Relaxed structures: InAs0.1875P0.8125/In0.9375Ga0.0625As0.75P0.25 on InP(110)

Each layer is strained to the substrate's lattice, and an alloy is one quasirandom cell.

A superlattice of the two layers (As30Ga2In62P34), relaxed in r2SCAN:
128
Lattice="8.3226 0 0 0 11.77 0 0 0 34.0844" pbc="T T T"
As 2.115 4.312 0.919
In 4.142 0.069 1.024
P 6.205 4.39 1.049
In 8.299 5.801 1.022
In 4.181 5.913 1.015
P 6.207 10.343 1.034
In 0.015 11.736 1.007
P 2.113 10.303 1.051
As 0.001 7.339 3.135
P 4.162 7.341 3.133
In 2.124 8.856 3.149
In 6.2 8.863 3.123
P 4.167 1.444 3.17
As 8.314 1.443 3.16
In 2.123 2.935 3.151
In 6.197 2.963 3.157
P 2.093 4.404 5.233
In 4.164 5.89 5.244
P 6.229 10.265 5.249
P 6.229 4.401 5.261
In 8.32 5.852 5.286
P 2.093 10.275 5.266
In 4.168 11.749 5.256
In 8.315 11.712 5.292
P 4.17 1.439 7.336
P 8.313 1.444 7.344
In 2.088 2.89 7.287
In 6.233 2.924 7.341
P 4.166 7.344 7.337
P 8.317 7.351 7.343
In 2.089 8.805 7.349
In 6.233 8.815 7.338
In 4.16 0.003 9.439
As 2.094 4.387 9.431
P 6.224 4.392 9.43
In 4.198 5.923 9.446
In 8.281 5.875 9.41
P 2.096 10.281 9.429
P 6.226 10.282 9.428
In 0.001 11.726 9.412
In 6.202 2.967 11.544
In 2.121 8.853 11.54
P 4.173 1.436 11.556
As 8.312 1.435 11.568
In 2.121 2.926 11.598
P 4.169 7.346 11.568
As 8.316 7.346 11.565
In 6.203 8.868 11.551
P 2.097 10.287 13.647
P 2.098 4.393 13.678
P 6.225 4.392 13.655
In -0.001 5.827 13.695
In 4.163 5.882 13.673
P 6.226 10.284 13.666
In 8.32 11.717 13.714
In 4.165 11.768 13.665
P 4.16 1.456 15.749
In 6.236 2.913 15.73
P 0.004 7.342 15.737
In 2.086 8.798 15.706
In 6.237 8.785 15.717
P 0.001 1.457 15.767
In 2.086 2.918 15.754
P 4.158 7.337 15.764
In 4.167 0.037 17.858
In 8.317 0.04 17.88
As 2.087 4.415 17.913
As 6.237 4.412 17.884
In 0 5.953 17.862
In 4.164 5.975 17.919
As 6.24 10.247 17.89
As 2.082 10.257 17.883
As 4.172 1.467 20.055
As 8.311 1.476 20.064
In 2.086 2.994 20.11
In 6.235 3.033 20.106
P 4.167 7.317 20.099
As 8.32 7.32 20.093
In 2.128 8.816 20.07
In 6.197 8.837 20.1
In 0.019 0.046 22.246
P 6.214 4.417 22.238
As 2.104 10.282 22.23
In 4.136 0.115 22.289
In 8.304 5.831 22.253
In 4.181 5.927 22.255
As 6.214 10.329 22.258
As 2.111 4.333 22.367
In 6.197 2.989 24.349
As 0.091 1.571 24.378
P 4.071 1.573 24.385
Ga 2.135 2.942 24.4
P 4.17 7.339 24.383
As 8.313 7.345 24.373
In 2.125 8.817 24.383
In 6.197 8.839 24.393
As 2.111 4.336 26.44
In 0.01 0.051 26.518
In 4.146 0.109 26.482
As 6.219 4.408 26.548
In 0.021 5.876 26.518
In 4.147 5.961 26.528
As 2.1 10.28 26.547
As 6.218 10.312 26.54
As 4.169 1.47 28.713
As 8.316 1.483 28.701
In 2.091 3 28.704
As 0.007 7.31 28.709
P 4.158 7.307 28.707
In 2.131 8.819 28.722
In 6.194 8.827 28.71
In 6.232 3.027 28.766
In 0.016 0.037 30.868
In 4.14 0.09 30.925
P 6.219 4.426 30.889
In 4.181 5.933 30.873
In 8.305 5.853 30.89
As 2.099 10.266 30.893
As 6.22 10.305 30.88
As 2.108 4.338 30.968
As 0.081 1.556 32.998
P 4.081 1.552 33.015
Ga 2.138 2.912 32.987
In 6.193 2.998 33.003
P 4.18 7.348 33
As 8.307 7.355 33.021
In 2.129 8.823 33.069
In 6.195 8.867 33.055
